Relaxed structures from a DFT study of the C vacancy at the C core of the basal 90° Shockley partial in SiC (P63mc)

They can include metastable forms and reference structures, such as a clean host or a free molecule. Learned potentials proposed many of the starting structures, and made any amorphous part.

The defect in the dipole's cell (C447Si448), relaxed in r2SCAN:
895
Lattice="19.5527 -20.1928 -1.5565 17.7566 20.1928 1.5522 0 0 12.3107" pbc="T T T"
C 17.583 -17.964 -0.008
Si 19.375 -17.342 -0.001
C 19.458 -15.449 -0.005
Si 15.94 -14.793 -0.007
Si 21.247 -14.826 -0.005
C 15.97 -12.902 -0.009
C 21.285 -12.923 -0.01
Si 14.205 -12.27 -0.01
Si 19.513 -12.287 -0.009
Si 24.856 -12.316 -0.019
C 14.202 -10.396 -0.013
C 19.52 -10.395 -0.012
C 24.866 -10.403 -0.015
Si 12.426 -9.782 -0.012
Si 17.741 -9.763 -0.012
Si 23.084 -9.758 -0.013
Si 28.433 -9.765 -0.018
C 12.406 -7.906 -0.018
C 17.718 -7.87 -0.015
C 23.075 -7.847 -0.012
C 28.442 -7.834 -0.01
Si 8.882 -7.342 -0.023
Si 14.164 -7.27 -0.018
Si 19.487 -7.239 -0.014
Si 24.857 -7.2 -0.011
Si 30.234 -7.207 -0.017
C 8.885 -5.489 -0.038
C 14.116 -5.391 -0.022
C 19.431 -5.349 -0.016
C 24.828 -5.287 -0.007
C 30.261 -5.289 -0.02
Si 5.412 -4.809 -0.002
Si 10.619 -4.827 -0.024
Si 15.861 -4.739 -0.019
Si 21.197 -4.706 -0.016
Si 32.082 -4.689 -0.009
Si 26.618 -4.619 0.029
C 10.595 -2.957 -0.026
C 5.503 -2.923 0.007
C 15.747 -2.848 -0.022
C 21.08 -2.81 -0.02
C 32.165 -2.783 -0.012
Si 8.887 -2.292 -0.007
Si 3.802 -2.238 0.027
Si 13.951 -2.24 -0.03
Si 19.257 -2.196 -0.018
Si 24.639 -2.116 0.007
Si 30.376 -2.107 -0.027
C 19.047 -0.311 -0.017
C 36.02 -0.303 0.001
C 26.563 -2.684 0.089
C 4.096 -0.349 0.08
Si 6 0.233 0.14
Si 27.169 0.537 0.37
Si 9.268 0.04 1.269
Si 25.077 0.534 1.399
C 8.941 2.018 1.409
C 20.238 -17.981 1.541
C 22.124 -15.47 1.536
C 16.808 -15.431 1.532
Si 23.924 -14.857 1.527
Si 18.587 -14.808 1.533
C 13.326 -12.879 1.53
C 18.624 -12.911 1.53
C 23.956 -12.944 1.523
Si 16.856 -12.279 1.528
Si 22.18 -12.298 1.528
C 11.548 -10.406 1.527
C 16.858 -10.395 1.526
C 22.191 -10.396 1.527
C 27.54 -10.414 1.521
Si 9.772 -9.803 1.528
Si 15.082 -9.77 1.525
Si 20.408 -9.762 1.527
Si 25.761 -9.758 1.524
C 9.762 -7.937 1.52
C 15.058 -7.886 1.52
C 20.389 -7.862 1.525
C 25.761 -7.835 1.527
Si 11.521 -7.306 1.521
Si 16.819 -7.252 1.522
Si 22.166 -7.226 1.526
Si 27.548 -7.19 1.533
C 6.246 -5.466 1.537
C 11.493 -5.435 1.517
C 16.764 -5.366 1.519
C 22.116 -5.331 1.525
C 27.556 -5.269 1.545
Si 8.016 -4.898 1.494
Si 13.232 -4.775 1.519
Si 18.519 -4.723 1.521
Si 23.89 -4.677 1.529
Si 29.385 -4.656 1.533
C 8.032 -3.067 1.455
C 13.149 -2.887 1.521
C 18.398 -2.83 1.518
C 23.772 -2.782 1.53
C 29.455 -2.759 1.534
Si 11.379 -2.297 1.514
Si 16.59 -2.213 1.518
Si 21.934 -2.175 1.524
Si 33.12 -2.173 1.532
C 11.087 -0.425 1.514
C 16.358 -0.328 1.524
C 21.688 -0.292 1.52
C 33.366 -0.28 1.505
Si 14.518 0.284 1.529
Si 19.888 0.329 1.525
Si 35.168 0.337 1.53
Si 29.928 0.395 1.526
C 14.372 2.177 1.523
C 19.723 2.221 1.529
C 24.911 2.386 1.547
Si 10.732 2.717 1.49
Si 16.146 2.819 1.526
Si 21.468 2.865 1.532
Si 31.86 2.895 1.548
C 10.676 4.633 1.517
C 5.254 4.688 1.54
C 16.064 4.711 1.531
C 21.396 4.75 1.54
C 31.922 4.782 1.546
Si 7.062 5.291 1.506
Si 12.462 5.303 1.525
Si 17.836 5.354 1.535
Si 23.146 5.404 1.549
Si 28.426 5.46 1.55
C 7.081 7.218 1.524
C 12.44 7.218 1.533
C 17.797 7.25 1.54
C 23.118 7.283 1.548
C 28.426 7.325 1.545
Si 10.654 7.848 1.531
Si 16.012 7.869 1.538
Si 21.341 7.888 1.544
C 10.657 9.768 1.539
C 16.007 9.764 1.543
C 21.329 9.766 1.545
C 26.643 9.78 1.543
Si 14.229 10.401 1.542
Si 19.558 10.397 1.545
Si 24.867 10.387 1.545
C 14.252 12.308 1.547
C 19.573 12.288 1.55
C 24.866 12.256 1.546
Si 16.041 12.93 1.549
C 2.894 -2.871 1.558
Si 6.351 -2.369 1.577
Si 27.661 -2.093 1.606
C 1.359 -0.318 1.558
Si 3.172 0.299 1.576
C 3.361 2.19 1.56
C 30.085 2.289 1.56
Si 5.189 2.787 1.553
Si 26.663 2.991 1.601
C 26.665 4.847 1.574
Si 26.651 7.918 1.551
Si 21.348 12.9 1.551
C 16.097 14.824 1.555
C 21.393 14.782 1.556
Si 17.894 15.45 1.558
C 18.01 17.347 1.566
Si 16.261 17.995 1.56
C 28.157 -0.239 1.737
C 6.734 -0.539 1.82
C 8.231 -0.571 2.615
C 8.875 -5.491 3.046
Si 8.782 -2.387 2.978
Si 24.68 -2.12 3.039
C 24.408 -0.237 2.995
C 30.823 -0.248 3.017
Si 22.551 0.36 3.039
Si 7.93 2.691 2.98
C 7.955 4.622 3.023
C 17.58 -17.964 3.073
Si 19.373 -17.342 3.079
C 19.456 -15.449 3.073
Si 15.951 -14.78 3.071
Si 21.245 -14.825 3.073
C 15.977 -12.895 3.069
C 21.284 -12.922 3.068
Si 14.208 -12.273 3.069
Si 19.512 -12.288 3.068
Si 24.857 -12.317 3.059
C 14.204 -10.399 3.066
C 19.519 -10.395 3.066
C 24.867 -10.403 3.063
Si 12.429 -9.788 3.063
Si 17.74 -9.764 3.065
Si 23.085 -9.758 3.065
Si 28.432 -9.764 3.063
C 12.412 -7.916 3.055
C 17.716 -7.871 3.062
C 23.075 -7.847 3.065
C 28.441 -7.834 3.072
Si 8.881 -7.347 3.06
Si 14.168 -7.278 3.058
Si 19.486 -7.24 3.063
Si 24.858 -7.201 3.066
Si 30.234 -7.207 3.075
C 14.125 -5.401 3.053
C 19.429 -5.351 3.061
C 24.83 -5.29 3.065
C 30.263 -5.29 3.084
Si 5.402 -4.825 3.088
Si 10.61 -4.829 3.052
Si 15.866 -4.742 3.058
Si 21.195 -4.708 3.062
Si 32.089 -4.697 3.077
Si 26.621 -4.622 3.073
C 5.479 -2.948 3.114
C 10.561 -2.936 3.051
C 15.758 -2.849 3.058
C 21.073 -2.815 3.06
C 32.185 -2.802 3.083
C 26.571 -2.689 3.076
Si 3.776 -2.25 3.106
Si 13.965 -2.245 3.061
Si 19.254 -2.198 3.058
Si 30.414 -2.111 3.072
C 3.966 -0.353 3.133
C 13.667 -0.365 3.096
C 19.034 -0.314 3.052
C 36.009 -0.302 3.082
Si 11.781 0.217 3.126
Si 0.514 0.32 3.102
Si 17.229 0.311 3.054
Si 32.568 0.362 3.056
C 6.062 2.121 3.086
C 11.65 2.112 3.059
C 17.066 2.205 3.06
C 22.354 2.247 3.073
C 32.714 2.256 3.081
C 27.528 2.377 3.148
Si 2.494 2.827 3.103
Si 13.444 2.778 3.064
Si 18.822 2.843 3.064
Si 24.07 2.929 3.097
Si 34.489 2.872 3.082
Si 29.278 3 3.094
C 13.372 4.677 3.066
C 18.739 4.73 3.072
C 24.03 4.801 3.099
C 29.301 4.853 3.084
Si 9.757 5.266 3.053
Si 15.154 5.333 3.07
Si 20.499 5.373 3.077
Si 25.783 5.445 3.107
Si 31.071 5.439 3.084
C 9.758 7.199 3.068
C 15.12 7.237 3.076
C 20.462 7.262 3.081
C 25.77 7.312 3.093
Si 7.979 7.855 3.066
Si 13.331 7.856 3.074
Si 18.682 7.878 3.079
Si 23.993 7.904 3.087
Si 29.31 7.922 3.084
C 13.331 9.765 3.079
C 18.672 9.765 3.082
C 23.983 9.771 3.084
Si 11.553 10.417 3.078
Si 16.898 10.399 3.082
Si 22.209 10.388 3.085
C 11.568 12.342 3.084
C 16.919 12.298 3.087
C 22.213 12.267 3.089
Si 18.7 12.918 3.09
Si 23.985 12.863 3.087
Si 13.367 12.951 3.085
C 18.755 14.808 3.096
C 13.413 14.851 3.088
Si 20.54 15.427 3.098
Si 15.223 15.468 3.093
C 15.332 17.366 3.096
Si 18.917 17.979 3.106
Si 5.752 0.234 3.188
Si 27.877 0.565 3.443
Si 8.313 0.205 4.352
C 8.041 -3.029 4.549
Si 29.972 0.541 4.474
C 8.79 2.071 4.512
C 20.237 -17.979 4.62
C 22.124 -15.467 4.613
C 16.806 -15.433 4.61
Si 23.924 -14.854 4.606
Si 18.586 -14.809 4.612
C 13.323 -12.887 4.608
C 18.624 -12.912 4.608
C 23.956 -12.942 4.6
Si 16.857 -12.279 4.608
Si 22.18 -12.297 4.605
C 11.55 -10.408 4.604
C 16.858 -10.395 4.606
C 22.191 -10.396 4.604
C 27.538 -10.415 4.599
Si 9.773 -9.81 4.605
Si 15.082 -9.771 4.604
Si 20.408 -9.761 4.604
Si 25.76 -9.757 4.602
C 9.765 -7.949 4.596
C 15.058 -7.887 4.6
C 20.39 -7.859 4.603
C 25.76 -7.833 4.606
Si 11.525 -7.322 4.591
Si 16.82 -7.253 4.601
Si 22.168 -7.223 4.603
Si 27.543 -7.181 4.611
C 6.251 -5.471 4.617
C 11.504 -5.458 4.58
C 16.766 -5.368 4.598
C 22.122 -5.325 4.602
C 27.534 -5.245 4.624
Si 8.014 -4.884 4.583
Si 13.243 -4.795 4.595
Si 18.521 -4.725 4.6
Si 23.901 -4.67 4.602
Si 29.339 -4.605 4.609
C 2.887 -2.867 4.645
C 13.175 -2.916 4.594
C 18.405 -2.832 4.598
C 23.806 -2.767 4.593
C 29.338 -2.63 4.606
Si 11.408 -2.365 4.611
Si 6.366 -2.305 4.647
Si 16.605 -2.215 4.596
Si 21.944 -2.173 4.593
Si 33.131 -2.174 4.614
C 16.397 -0.33 4.593
C 21.688 -0.293 4.568
C 33.367 -0.281 4.612
Si 14.585 0.288 4.596
Si 19.886 0.328 4.583
Si 35.167 0.337 4.625
Si 25.117 0.387 4.595
C 14.395 2.181 4.593
C 19.718 2.22 4.602
C 24.958 2.285 4.629
C 30.143 2.392 4.623
Si 10.68 2.68 4.58
Si 5.202 2.778 4.646
Si 16.159 2.824 4.599
Si 21.461 2.865 4.608
Si 31.894 2.938 4.621
C 10.654 4.614 4.598
C 5.258 4.682 4.623
C 16.071 4.714 4.607
C 21.393 4.751 4.616
C 26.663 4.834 4.649
C 31.942 4.811 4.622
Si 7.066 5.284 4.589
Si 12.451 5.293 4.603
Si 17.84 5.356 4.611
Si 23.14 5.416 4.625
Si 28.426 5.449 4.633
C 7.082 7.214 4.602
C 12.435 7.214 4.611
C 17.799 7.252 4.617
C 23.114 7.29 4.625
C 28.426 7.317 4.625
Si 10.652 7.851 4.607
Si 16.013 7.87 4.614
Si 21.339 7.889 4.622
Si 26.651 7.915 4.629
C 10.657 9.77 4.615
C 16.007 9.765 4.619
C 21.326 9.765 4.624
C 26.643 9.775 4.62
Si 14.229 10.404 4.618
Si 19.556 10.396 4.623
Si 24.867 10.382 4.623
C 14.251 12.311 4.623
C 19.569 12.285 4.628
C 24.864 12.251 4.623
Si 16.04 12.931 4.626
Si 21.343 12.895 4.63
C 16.096 14.825 4.631
C 21.383 14.776 4.637
Si 17.893 15.451 4.636
C 18.008 17.35 4.644
Si 16.257 17.995 4.638
Si 27.379 -2.064 4.672
C 6.57 -0.408 4.739
C 1.362 -0.318 4.657
Si 3.179 0.296 4.69
C 3.37 2.186 4.65
Si 26.669 2.973 4.675
C 11.01 -0.536 4.791
C 26.893 -0.232 4.796
C 9.484 -0.566 5.518
Si 8.973 -2.395 5.997
C 17.583 -17.964 6.149
Si 15.94 -14.793 6.148
C 15.971 -12.903 6.146
C 21.285 -12.922 6.146
Si 14.206 -12.272 6.145
Si 19.513 -12.287 6.146
Si 24.856 -12.316 6.139
C 14.204 -10.398 6.143
C 19.52 -10.395 6.144
C 24.866 -10.403 6.141
Si 12.428 -9.788 6.143
Si 17.741 -9.763 6.143
Si 23.084 -9.758 6.143
Si 28.433 -9.764 6.138
C 12.409 -7.915 6.137
C 17.717 -7.87 6.141
C 23.075 -7.846 6.143
C 28.442 -7.833 6.145
Si 8.882 -7.358 6.133
Si 14.168 -7.279 6.14
Si 19.487 -7.24 6.141
Si 24.857 -7.2 6.144
Si 30.234 -7.207 6.138
C 8.889 -5.512 6.111
C 14.126 -5.403 6.137
C 19.432 -5.35 6.139
C 24.827 -5.287 6.148
C 30.261 -5.289 6.135
Si 10.643 -4.89 6.136
Si 15.871 -4.746 6.138
Si 21.198 -4.706 6.14
Si 32.082 -4.689 6.147
C 10.653 -3.06 6.134
C 15.772 -2.855 6.137
C 21.081 -2.811 6.135
C 32.166 -2.783 6.143
Si 13.989 -2.251 6.135
Si 19.261 -2.197 6.136
Si 30.377 -2.107 6.128
C 13.793 -0.363 6.14
C 19.054 -0.312 6.133
C 24.23 -0.261 6.097
C 30.646 -0.215 6.081
Si 17.242 0.312 6.137
Si 22.485 0.35 6.119
Si 32.501 0.372 6.129
C 11.694 2.123 6.111
C 17.069 2.205 6.14
C 22.344 2.246 6.144
Si 7.958 2.72 6.1
Si 13.469 2.797 6.126
Si 18.825 2.841 6.144
C 7.962 4.64 6.128
C 13.384 4.69 6.14
Si 9.762 5.282 6.134
Si 15.162 5.34 6.145
C 9.76 7.209 6.145
Si 7.979 7.856 6.146
Si 13.335 7.86 6.148
Si 19.374 -17.342 6.157
C 19.458 -15.449 6.152
Si 21.246 -14.825 6.152
Si 5.405 -4.816 6.155
Si 26.617 -4.619 6.184
C 5.485 -2.93 6.17
C 26.562 -2.684 6.244
Si 3.788 -2.239 6.191
Si 24.638 -2.116 6.162
C 36.019 -0.303 6.161
Si 12.002 0.23 6.165
Si 0.509 0.322 6.185
C 6.104 2.138 6.203
C 32.701 2.258 6.159
C 27.515 2.354 6.226
Si 2.492 2.831 6.184
Si 24.064 2.933 6.15
Si 29.269 2.948 6.177
Si 34.485 2.868 6.164
C 18.741 4.729 6.151
C 24.027 4.803 6.157
C 29.294 4.821 6.17
Si 20.501 5.372 6.156
Si 25.782 5.443 6.181
Si 31.064 5.427 6.162
C 15.125 7.242 6.152
C 20.463 7.261 6.16
C 25.769 7.31 6.17
Si 18.683 7.878 6.157
Si 23.993 7.902 6.165
Si 29.311 7.922 6.161
C 13.334 9.765 6.155
C 18.671 9.765 6.161
C 23.982 9.768 6.163
Si 11.555 10.413 6.155
Si 16.898 10.399 6.16
Si 22.209 10.387 6.163
C 11.574 12.331 6.162
C 16.917 12.298 6.165
C 22.213 12.266 6.167
Si 13.369 12.948 6.165
Si 18.698 12.918 6.168
Si 23.987 12.859 6.165
C 13.419 14.848 6.17
C 18.752 14.809 6.175
Si 20.536 15.429 6.179
Si 15.227 15.467 6.172
C 15.339 17.365 6.178
Si 18.912 17.98 6.191
C 4.055 -0.347 6.254
Si 5.929 0.243 6.318
Si 27.169 0.537 6.525
Si 9.447 0.199 7.33
C 8.068 -3.039 7.543
Si 8.026 -4.883 7.63
Si 25.076 0.534 7.554
C 8.986 2.086 7.565
Si 10.767 2.764 7.646
C 20.238 -17.979 7.699
C 22.124 -15.467 7.693
C 16.808 -15.431 7.687
Si 23.925 -14.855 7.685
Si 18.586 -14.807 7.688
C 13.326 -12.879 7.685
C 18.623 -12.911 7.685
C 23.956 -12.943 7.68
Si 16.856 -12.279 7.684
Si 22.18 -12.297 7.684
C 11.548 -10.406 7.685
C 16.858 -10.395 7.682
C 22.191 -10.396 7.682
C 27.54 -10.413 7.677
Si 9.771 -9.805 7.687
Si 15.082 -9.771 7.683
Si 20.408 -9.762 7.682
Si 25.761 -9.758 7.68
C 9.762 -7.939 7.68
C 15.058 -7.887 7.68
C 20.389 -7.861 7.681
C 25.761 -7.834 7.683
Si 11.528 -7.323 7.683
Si 16.82 -7.253 7.68
Si 22.166 -7.226 7.681
Si 27.548 -7.189 7.688
C 6.255 -5.46 7.688
C 11.509 -5.465 7.681
C 16.767 -5.368 7.679
C 22.116 -5.331 7.681
C 27.556 -5.269 7.7
Si 13.24 -4.782 7.675
Si 18.522 -4.724 7.678
Si 23.89 -4.677 7.684
Si 29.384 -4.656 7.688
C 2.895 -2.87 7.723
C 13.171 -2.894 7.673
C 18.408 -2.832 7.677
C 23.772 -2.782 7.686
C 29.455 -2.759 7.69
Si 6.381 -2.357 7.706
Si 11.405 -2.308 7.655
Si 16.606 -2.214 7.679
Si 21.934 -2.175 7.68
Si 33.12 -2.173 7.688
C 11.195 -0.419 7.679
C 1.361 -0.316 7.728
C 16.403 -0.328 7.682
C 21.688 -0.293 7.676
C 33.365 -0.28 7.662
Si 14.592 0.291 7.691
Si 19.888 0.328 7.681
Si 35.167 0.337 7.689
Si 29.928 0.395 7.681
C 3.365 2.192 7.726
C 14.392 2.184 7.673
C 19.723 2.221 7.684
C 30.084 2.289 7.715
C 24.91 2.386 7.703
Si 5.195 2.791 7.721
Si 16.159 2.826 7.679
Si 21.467 2.865 7.687
Si 31.86 2.895 7.703
C 5.256 4.691 7.702
C 10.694 4.664 7.67
C 16.071 4.716 7.685
C 21.395 4.749 7.696
C 26.665 4.847 7.729
C 31.922 4.782 7.701
Si 7.065 5.292 7.672
Si 12.475 5.32 7.68
Si 17.84 5.357 7.689
Si 23.146 5.403 7.705
Si 28.427 5.46 7.705
C 7.082 7.219 7.685
C 12.446 7.229 7.688
C 17.799 7.252 7.695
C 23.118 7.282 7.704
C 28.427 7.325 7.7
Si 10.656 7.853 7.686
Si 16.014 7.872 7.693
Si 21.341 7.887 7.7
Si 26.651 7.916 7.707
C 10.658 9.771 7.694
C 16.007 9.766 7.698
C 21.328 9.764 7.702
C 26.643 9.777 7.7
Si 14.23 10.403 7.697
Si 19.557 10.396 7.701
Si 24.866 10.381 7.702
C 24.864 12.248 7.701
C 14.252 12.309 7.703
C 19.57 12.286 7.706
Si 16.04 12.93 7.705
Si 21.345 12.897 7.707
C 16.097 14.825 7.711
C 21.387 14.779 7.713
Si 17.893 15.45 7.716
C 18.008 17.347 7.727
Si 16.26 17.995 7.719
Si 27.661 -2.093 7.762
Si 3.175 0.301 7.756
Si 26.662 2.991 7.757
C 6.789 -0.523 7.94
C 28.156 -0.239 7.892
C 8.338 -0.538 8.599
Si 8.828 -2.362 9.067
Si 7.971 2.676 9.142
C 17.578 -17.963 9.228
Si 19.371 -17.34 9.233
C 19.455 -15.447 9.229
Si 15.95 -14.779 9.226
Si 21.244 -14.823 9.228
C 15.976 -12.894 9.225
C 21.283 -12.921 9.223
Si 14.208 -12.273 9.225
Si 19.511 -12.287 9.224
Si 24.859 -12.318 9.215
C 14.204 -10.399 9.223
C 19.519 -10.395 9.222
C 24.868 -10.404 9.219
Si 12.429 -9.787 9.224
Si 17.74 -9.764 9.221
Si 23.085 -9.759 9.221
Si 28.433 -9.763 9.218
C 12.412 -7.916 9.222
C 17.716 -7.871 9.219
C 23.075 -7.847 9.22
C 28.441 -7.833 9.228
Si 8.879 -7.331 9.215
Si 14.167 -7.273 9.219
Si 19.486 -7.24 9.22
Si 24.858 -7.201 9.221
Si 30.234 -7.207 9.23
C 8.874 -5.466 9.197
C 14.123 -5.394 9.216
C 19.43 -5.351 9.219
C 24.83 -5.29 9.221
C 30.263 -5.29 9.24
Si 5.417 -4.814 9.239
Si 10.617 -4.827 9.196
Si 15.867 -4.74 9.217
Si 21.195 -4.708 9.219
Si 32.088 -4.697 9.233
Si 26.621 -4.622 9.229
C 10.573 -2.949 9.171
C 15.761 -2.849 9.217
C 21.075 -2.816 9.218
C 32.184 -2.802 9.239
C 26.57 -2.689 9.232
Si 13.971 -2.236 9.218
Si 19.257 -2.198 9.218
Si 24.68 -2.12 9.195
Si 30.414 -2.111 9.227
C 13.738 -0.352 9.231
C 19.041 -0.314 9.214
C 36.008 -0.301 9.24
C 24.407 -0.238 9.151
C 30.822 -0.248 9.172
Si 11.887 0.242 9.236
Si 17.241 0.313 9.22
Si 22.55 0.359 9.196
Si 32.566 0.362 9.212
C 6.097 2.125 9.243
C 11.688 2.14 9.198
C 17.069 2.207 9.219
C 22.353 2.247 9.229
C 32.713 2.257 9.236
Si 13.467 2.796 9.214
Si 18.824 2.844 9.222
Si 34.488 2.872 9.238
Si 29.278 3 9.25
C 7.972 4.613 9.191
C 13.386 4.691 9.219
C 18.741 4.731 9.228
C 29.301 4.853 9.24
Si 9.768 5.277 9.21
Si 15.163 5.341 9.225
Si 20.5 5.374 9.234
Si 31.071 5.439 9.24
C 9.761 7.206 9.223
C 15.125 7.243 9.231
C 20.463 7.263 9.238
C 25.77 7.312 9.249
Si 7.981 7.858 9.224
Si 13.336 7.863 9.23
Si 18.683 7.879 9.235
Si 23.993 7.904 9.244
Si 29.31 7.922 9.24
C 13.333 9.769 9.235
C 18.672 9.766 9.239
C 23.983 9.77 9.241
Si 11.553 10.418 9.234
Si 16.899 10.4 9.238
Si 22.21 10.39 9.241
C 11.568 12.343 9.24
C 16.919 12.298 9.243
C 22.216 12.269 9.244
Si 18.7 12.919 9.246
Si 23.988 12.866 9.24
Si 13.367 12.951 9.241
C 13.412 14.852 9.244
Si 15.223 15.468 9.249
C 5.515 -2.936 9.258
Si 3.803 -2.246 9.26
C 4.029 -0.35 9.297
Si 0.514 0.322 9.264
C 27.528 2.378 9.303
Si 2.494 2.83 9.262
Si 24.07 2.929 9.252
C 24.03 4.801 9.255
Si 25.783 5.445 9.263
C 18.756 14.809 9.253
Si 20.542 15.428 9.257
C 15.331 17.366 9.253
Si 18.918 17.98 9.269
Si 5.854 0.237 9.35
Si 27.877 0.565 9.598
Si 8.658 0.135 10.42
Si 29.971 0.541 10.63
C 11.489 -5.433 10.744
Si 8.039 -4.832 10.745
Si 13.226 -4.769 10.748
C 8.101 -2.937 10.714
C 13.127 -2.882 10.742
C 23.806 -2.767 10.749
Si 11.338 -2.283 10.723
C 10.955 -0.44 10.71
C 21.689 -0.293 10.726
Si 19.887 0.328 10.744
C 8.869 2.031 10.686
Si 10.717 2.7 10.726
C 10.667 4.626 10.748
Si 7.073 5.278 10.745
C 20.237 -17.978 10.771
C 22.123 -15.466 10.765
C 16.806 -15.433 10.766
Si 23.924 -14.855 10.757
Si 18.585 -14.808 10.768
C 13.322 -12.886 10.764
C 18.623 -12.912 10.764
C 23.955 -12.943 10.754
Si 16.856 -12.278 10.764
Si 22.18 -12.297 10.76
C 11.548 -10.405 10.762
C 16.858 -10.394 10.761
C 22.191 -10.396 10.76
C 27.539 -10.416 10.753
Si 9.772 -9.802 10.76
Si 15.082 -9.769 10.76
Si 20.409 -9.761 10.76
Si 25.761 -9.758 10.758
C 9.762 -7.936 10.75
C 15.058 -7.884 10.757
C 20.391 -7.86 10.758
C 25.76 -7.833 10.761
Si 11.521 -7.304 10.752
Si 16.82 -7.251 10.758
Si 22.168 -7.224 10.759
Si 27.544 -7.181 10.767
C 6.272 -5.442 10.771
C 16.765 -5.366 10.756
C 22.123 -5.326 10.758
C 27.534 -5.245 10.779
Si 18.52 -4.723 10.757
Si 23.901 -4.67 10.758
Si 29.339 -4.605 10.765
C 2.901 -2.865 10.794
C 18.402 -2.831 10.756
C 29.337 -2.63 10.762
Si 6.4 -2.282 10.793
Si 16.599 -2.212 10.756
Si 21.945 -2.173 10.75
Si 33.13 -2.174 10.77
Si 27.379 -2.064 10.827
C 1.379 -0.317 10.808
C 16.393 -0.327 10.759
C 33.365 -0.281 10.767
Si 3.208 0.297 10.838
Si 14.579 0.291 10.759
Si 35.164 0.338 10.78
Si 25.117 0.387 10.75
C 3.379 2.187 10.802
C 14.396 2.185 10.754
C 19.718 2.221 10.76
C 24.958 2.285 10.784
C 30.142 2.392 10.779
Si 5.215 2.775 10.796
Si 16.159 2.826 10.758
Si 21.461 2.865 10.765
Si 31.893 2.938 10.777
Si 26.669 2.973 10.83
C 5.263 4.68 10.778
C 16.072 4.716 10.764
C 21.393 4.751 10.772
C 26.663 4.834 10.805
C 31.941 4.811 10.777
Si 12.46 5.301 10.757
Si 17.84 5.357 10.768
Si 23.14 5.417 10.781
Si 28.426 5.449 10.789
C 7.085 7.21 10.759
C 12.439 7.218 10.765
C 17.8 7.253 10.773
C 23.114 7.291 10.782
C 28.426 7.318 10.781
Si 10.654 7.851 10.764
Si 16.014 7.872 10.771
Si 21.339 7.891 10.778
Si 26.651 7.916 10.785
C 10.658 9.77 10.771
C 16.007 9.767 10.776
C 21.328 9.769 10.78
C 26.643 9.777 10.778
Si 14.23 10.404 10.775
Si 19.557 10.398 10.779
Si 24.868 10.387 10.779
C 14.251 12.312 10.779
C 19.573 12.288 10.784
C 24.866 12.258 10.778
Si 16.041 12.931 10.782
Si 21.349 12.9 10.785
C 16.097 14.826 10.787
C 21.395 14.781 10.792
Si 17.894 15.452 10.792
C 18.008 17.35 10.802
Si 16.257 17.996 10.795
C 6.755 -0.407 10.879
C 26.893 -0.232 10.952
C 30.645 -0.215 12.237
Si 11.852 0.233 12.25
Si 7.965 2.686 12.249
C 13.699 -0.359 12.275
C 24.231 -0.261 12.253
Si 0.511 0.323 12.331
Si 17.229 0.313 12.299
Si 22.487 0.351 12.276
Si 32.5 0.372 12.284
C 6.114 2.129 12.349
C 11.679 2.128 12.265
C 17.065 2.205 12.3
C 22.345 2.246 12.299
C 32.701 2.258 12.315
Si 2.492 2.832 12.332
Si 13.458 2.79 12.285
Si 18.822 2.841 12.302
Si 24.065 2.934 12.306
Si 29.269 2.948 12.333
Si 34.484 2.869 12.319
C 7.969 4.619 12.278
C 13.38 4.685 12.296
C 18.74 4.729 12.307
C 24.028 4.803 12.313
C 29.294 4.821 12.326
Si 9.764 5.272 12.288
Si 15.158 5.337 12.301
Si 20.5 5.373 12.312
Si 25.782 5.444 12.337
Si 31.064 5.428 12.318
C 9.761 7.202 12.301
C 15.123 7.239 12.308
C 20.463 7.262 12.316
C 25.769 7.311 12.325
Si 7.98 7.855 12.299
Si 13.333 7.857 12.306
Si 18.683 7.878 12.314
Si 23.994 7.904 12.321
Si 29.31 7.924 12.317
C 13.333 9.764 12.312
C 18.672 9.766 12.317
C 23.984 9.772 12.318
Si 11.555 10.412 12.312
Si 16.898 10.4 12.316
Si 22.213 10.394 12.319
C 11.574 12.33 12.318
C 16.919 12.299 12.321
C 22.222 12.277 12.322
Si 13.369 12.948 12.32
Si 18.701 12.92 12.323
Si 23.998 12.877 12.32
C 13.418 14.848 12.326
C 18.757 14.81 12.329
Si 20.543 15.431 12.332
Si 15.226 15.467 12.327
C 15.338 17.365 12.333
Si 18.922 17.981 12.343
C 27.515 2.354 12.382
